Relaxed structures from a DFT study of Al-Sc divacancy in Al2Sc (Fd-3m)

They can include metastable forms and reference structures, such as a clean host or a free molecule. Learned potentials proposed many of the starting structures, and made any amorphous part.

A periodic cell (Al63Sc31), relaxed in r2SCAN:
94
Lattice="7.557 7.557 7.557 -7.557 7.557 7.557 -7.557 -7.557 7.557" pbc="T T T"
Sc 1.9 1.9 1.9
Al -0.926 0.966 2.847
Al -2.812 2.845 2.844
Sc -3.764 0.005 3.79
Sc 0.106 3.866 3.866
Al -2.836 -2.834 4.716
Al -0.938 -0.931 4.72
Al -4.715 2.827 4.72
Al -2.831 4.729 4.729
Sc -5.663 -1.898 5.665
Sc -1.872 1.91 5.667
Al -6.614 -4.728 6.617
Al -2.83 -0.939 6.607
Al -4.726 0.947 6.616
Al 0.931 2.806 6.637
Al -0.987 4.703 6.642
Al -2.828 6.623 6.622
Al 4.782 6.64 6.639
Sc 0.066 7.491 7.49
Sc -3.801 3.776 7.559
Sc 3.705 3.81 7.553
Sc -7.537 7.572 7.571
Al -8.483 -4.71 8.522
Al -6.58 -2.848 8.531
Al -4.716 -0.943 8.511
Al -2.846 0.938 8.51
Al -0.96 2.817 8.517
Al -6.659 4.744 8.462
Al 0.921 4.697 8.539
Al -4.725 6.616 8.502
Al 2.855 6.626 8.524
Al -2.839 8.527 8.526
Al 4.749 8.511 8.51
Sc -1.876 -1.876 9.39
Sc -5.683 1.884 9.449
Sc 1.874 1.893 9.44
Sc -1.884 5.663 9.436
Sc 5.648 5.667 9.418
Sc 1.899 9.423 9.423
Sc -9.429 -1.889 9.466
Al -4.657 -2.832 10.407
Al -6.627 -0.919 10.362
Al -0.967 0.925 10.396
Al -8.518 0.961 10.374
Al -2.85 2.821 10.396
Al -4.737 4.717 10.376
Al 2.826 4.72 10.391
Al -6.614 6.618 10.385
Al 0.943 6.61 10.378
Al -0.931 8.498 10.379
Al -2.77 10.46 10.459
Sc -7.572 3.797 11.322
Sc -3.767 7.556 11.332
Sc 0.054 11.307 11.306
Sc -3.852 -0.003 11.366
Sc -0.015 3.766 11.354
Al -1.048 -1.036 12.224
Al -8.544 -0.914 12.259
Al 0.898 0.906 12.3
Al -6.636 0.983 12.253
Al -4.731 2.835 12.276
Al 2.82 2.82 12.273
Al -2.836 4.717 12.279
Al -0.941 6.603 12.275
Al -6.579 8.532 12.265
Al 0.951 8.496 12.271
Al -4.656 10.408 12.281
Sc -9.441 1.88 13.219
Sc -1.908 1.863 13.223
Sc -5.663 5.666 13.215
Sc -1.876 9.391 13.238
Sc 1.862 13.217 13.216
Al -1.047 12.224 14.077
Al -12.282 0.946 14.172
Al -4.702 0.968 14.182
Al -6.614 2.822 14.166
Al -8.498 4.719 14.159
Al -0.938 4.721 14.182
Al -2.83 6.608 14.174
Al -4.716 8.512 14.17
Al 0.929 10.386 14.158
Sc -11.324 3.775 15.112
Sc -3.764 3.791 15.118
Sc -7.555 7.549 15.111
Sc 0.002 7.555 15.105
Al -0.967 10.397 16.038
Al -8.488 2.823 16.054
Al -6.606 4.715 16.052
Al -4.725 6.617 16.06
Al -2.846 8.511 16.051
Al -4.715 4.721 17.941
Al -6.628 6.602 17.942
Al -2.851 10.397 17.934
Sc -3.801 7.559 18.889

A periodic cell (Al63Sc31), relaxed in r2SCAN:
94
Lattice="7.557 7.557 7.557 -7.557 7.557 7.557 -7.557 -7.557 7.557" pbc="T T T"
Sc 1.828 1.968 1.968
Al -0.968 0.902 2.797
Sc -3.761 0.005 3.77
Al -2.834 -2.828 4.719
Al -0.931 -0.926 4.718
Al -4.711 2.827 4.717
Al -2.877 4.75 4.749
Sc -1.81 1.972 5.581
Sc 1.754 5.609 5.609
Sc -5.652 -1.888 5.657
Al 4.642 6.505 6.505
Al -6.613 -4.724 6.622
Al -2.817 -0.92 6.59
Al -4.708 0.955 6.601
Al 0.975 2.82 6.649
Al -2.858 6.642 6.641
Al -0.979 4.753 6.658
Sc 0.015 0.023 7.53
Sc -3.771 3.789 7.538
Sc -0.015 7.55 7.549
Sc -3.784 -3.765 7.59
Sc -7.541 -0.026 7.579
Sc 3.744 3.748 7.604
Sc 7.548 7.565 7.564
Al 4.723 8.438 8.437
Al -6.555 -2.831 8.509
Al -4.698 -0.929 8.491
Al -2.823 0.962 8.477
Al -0.943 2.832 8.493
Al -6.652 4.747 8.463
Al 0.935 4.718 8.502
Al -4.742 6.635 8.514
Al 2.813 6.589 8.471
Al -2.873 8.554 8.553
Sc -5.67 1.911 9.425
Sc 1.883 9.424 9.423
Sc -9.367 -1.975 9.527
Sc -1.906 5.679 9.465
Al 4.68 10.349 10.348
Al -6.582 -0.906 10.376
Al -8.5 0.937 10.388
Al -0.951 0.937 10.379
Al -10.396 2.821 10.396
Al -2.839 2.84 10.377
Al -4.732 4.732 10.381
Al 2.828 4.718 10.391
Al -6.612 6.623 10.389
Al 0.944 6.612 10.382
Al -0.943 8.504 10.394
Al -4.594 -2.754 10.466
Al -2.772 10.48 10.478
Sc -11.328 -0.017 11.345
Sc -3.814 0.048 11.304
Sc -7.562 3.785 11.331
Sc -0.005 3.775 11.341
Sc -3.783 7.591 11.348
Al -1.034 -1.029 12.22
Al -8.536 -0.898 12.309
Al -6.622 0.946 12.274
Al 0.905 0.907 12.303
Al -4.729 2.836 12.274
Al 2.825 2.825 12.287
Al -2.834 4.72 12.285
Al -0.935 6.604 12.288
Al -6.554 8.509 12.282
Al 0.957 8.493 12.277
Al -4.593 10.467 12.359
Sc -9.463 1.909 13.235
Sc -1.906 1.861 13.201
Sc -5.652 5.658 13.224
Sc 1.854 13.226 13.225
Sc -1.847 9.371 13.259
Al -4.744 0.915 14.144
Al -1.034 12.221 14.083
Al -12.299 0.958 14.191
Al -6.613 2.827 14.168
Al -8.493 4.733 14.16
Al -0.931 4.719 14.187
Al -2.817 6.591 14.192
Al -4.698 8.492 14.184
Al 0.944 10.387 14.163
Sc -3.761 3.771 15.118
Al -0.968 2.798 16.015
Al -6.6 4.722 16.048
Al -0.951 10.38 16.05
Al -8.5 2.839 16.06
Al -4.708 6.602 16.067
Al -2.823 8.478 16.075
Sc -9.405 5.703 16.927
Sc -5.67 9.427 17.023
Sc -1.906 13.202 16.973
Al -4.711 4.718 17.94
Al -6.613 6.607 17.943
Sc -7.504 3.756 18.869

A periodic cell (Al63Sc31), relaxed in r2SCAN:
94
Lattice="7.557 7.557 7.557 -7.557 7.557 7.557 -7.557 -7.557 7.557" pbc="T T T"
Sc 1.82 1.821 1.821
Al -0.964 0.969 2.867
Sc -3.758 -0.002 3.76
Sc 0.013 3.775 3.773
Al -2.822 -2.821 4.703
Al -0.933 -0.932 4.713
Al 0.983 0.984 4.696
Al -4.731 2.844 4.73
Al -2.854 4.736 4.735
Al 2.91 2.911 4.767
Sc -5.653 -1.882 5.66
Sc -1.897 1.905 5.673
Sc 1.806 5.687 5.687
Al 4.61 6.486 6.485
Al -6.588 -4.689 6.593
Al -2.833 -0.937 6.597
Al -4.723 0.952 6.613
Al 0.95 2.843 6.613
Al -0.96 4.725 6.619
Al -2.844 6.625 6.625
Sc 0.013 0.013 7.543
Sc -3.784 -3.783 7.569
Sc -7.544 -0.014 7.57
Sc -3.796 3.799 7.554
Sc 3.764 3.764 7.61
Sc -0.014 7.57 7.569
Al -8.521 -4.689 8.526
Al -6.574 -2.861 8.54
Al -4.715 -0.943 8.507
Al -2.835 0.951 8.498
Al -0.944 2.835 8.508
Al -6.624 4.702 8.49
Al 0.941 4.723 8.508
Al -4.69 6.594 8.526
Al 2.836 6.605 8.49
Al -2.861 8.541 8.54
Al 4.701 8.49 8.49
Sc 5.734 5.735 9.342
Sc -1.87 -1.869 9.361
Sc -5.668 1.888 9.445
Sc 1.889 1.889 9.443
Sc 1.887 9.446 9.445
Sc -9.454 -1.882 9.462
Sc -1.883 5.66 9.461
Al -6.607 -0.943 10.399
Al -0.952 0.934 10.392
Al -8.501 0.952 10.391
Al -10.384 2.844 10.383
Al -2.827 2.826 10.401
Al -4.716 4.709 10.399
Al 2.844 4.731 10.382
Al -6.588 6.593 10.424
Al 0.951 6.614 10.391
Al -0.944 8.508 10.399
Al 4.708 10.399 10.398
Al -4.647 -2.789 10.467
Al -2.79 10.468 10.467
Sc -3.793 0.054 11.321
Sc -7.559 3.799 11.318
Sc -3.783 7.57 11.33
Sc 0.053 11.322 11.32
Sc -11.353 -0.001 11.356
Sc -0.002 3.761 11.356
Al -1.071 -1.07 12.167
Al -8.517 -0.937 12.281
Al 0.933 0.934 12.258
Al -6.616 0.951 12.279
Al -4.713 2.826 12.287
Al 2.841 2.842 12.265
Al -2.822 4.704 12.292
Al -0.937 6.598 12.281
Al 0.951 8.498 12.279
Sc -9.44 1.905 13.217
Sc -5.652 5.661 13.231
Sc -1.869 9.363 13.244
Sc -1.822 1.786 13.291
Sc 1.785 13.292 13.292
Al -1.069 12.168 14.044
Al -4.722 0.934 14.162
Al -12.247 0.97 14.15
Al -6.606 2.835 14.17
Al -8.494 4.725 14.154
Al -0.933 4.713 14.181
Al -2.832 6.598 14.177
Al -4.715 8.508 14.17
Al 0.933 10.393 14.162
Sc -3.758 3.761 15.111
Al -0.952 10.392 16.047
Al -8.501 2.843 16.064
Al -6.606 4.723 16.054
Al -4.723 6.614 16.065
Al -2.834 8.498 16.065
Al -6.624 6.606 17.949
Al -4.731 4.731 17.957
